Relaxed surfaces of TaNi2 (I4/mmm)

Miller indices refer to the conventional cell with roughly a = 3.2 Å, c = 8.0 Å. A slab's termination, or an adsorbate's site, needn't be the most stable one. Unless it was free, the lattice is the bulk crystal's, which may come from another functional.

A (103) slab (8 Ni and 4 Ta atoms), relaxed in RPBE:
12
Lattice="3.1953 0 0 -1.5976 6.2313 0 0 0 21.0374" pbc="T T F"
Ta 1.597 1.328 7.539
Ni 0 3.305 7.516
Ni 1.598 5.431 7.497
Ni 0 0.952 9.507
Ni 1.597 2.987 9.526
Ta 0 5.084 9.467
Ni 1.598 0.538 11.53
Ni 1.598 4.734 11.512
Ta 0 2.637 11.57
Ta 0 0.162 13.499
Ni 1.597 2.29 13.54
Ni 0 4.416 13.522

A (103) slab with O added as an adsorbate (16 Ni, 1 O and 8 Ta atoms), relaxed in RPBE with the first 12 atoms held:
25
Lattice="6.3906 0 0 -1.5976 6.2313 0 0 0 21.0374" pbc="T T F"
Ni 1.598 5.431 6.247
Ni 4.793 5.431 6.247
Ta 1.597 1.328 6.289
Ta 4.793 1.328 6.289
Ni 0 3.305 6.266
Ni 3.195 3.305 6.266
Ta 0 5.084 8.217
Ta 3.195 5.084 8.217
Ni 0 0.952 8.257
Ni 3.195 0.952 8.257
Ni 1.597 2.987 8.276
Ni 4.793 2.987 8.276
Ni 4.812 4.775 10.201
Ni 4.755 0.527 10.277
Ni 1.637 0.553 10.316
Ta -0.023 2.622 10.348
Ta 3.215 2.636 10.293
Ni 1.57 4.691 10.323
Ni 1.704 2.526 12.204
Ni 3.349 4.458 12.205
Ta 3.164 0.103 12.342
Ta 0.032 0.215 12.326
Ni 4.681 2.179 12.308
Ni -0.241 4.215 12.251
O -0.013 6.062 13.507

A (103) slab (16 Ni and 8 Ta atoms), relaxed in RPBE with the first 12 atoms held:
24
Lattice="6.3906 0 0 -1.5976 6.2313 0 0 0 21.0374" pbc="T T F"
Ni 1.598 5.431 6.247
Ni 4.793 5.431 6.247
Ta 1.597 1.328 6.289
Ta 4.793 1.328 6.289
Ni 0 3.305 6.266
Ni 3.195 3.305 6.266
Ta 0 5.084 8.217
Ta 3.195 5.084 8.217
Ni 0 0.952 8.257
Ni 3.195 0.952 8.257
Ni 1.597 2.987 8.276
Ni 4.793 2.987 8.276
Ni 1.609 0.54 10.28
Ni 4.781 0.531 10.284
Ta -0.003 2.634 10.323
Ta 3.197 2.638 10.32
Ni 1.594 4.723 10.274
Ni 4.797 4.741 10.254
Ta 0.003 0.168 12.244
Ta 3.192 0.152 12.255
Ni 1.606 2.301 12.287
Ni 4.785 2.284 12.29
Ni -0.023 4.411 12.278
Ni 3.216 4.417 12.274
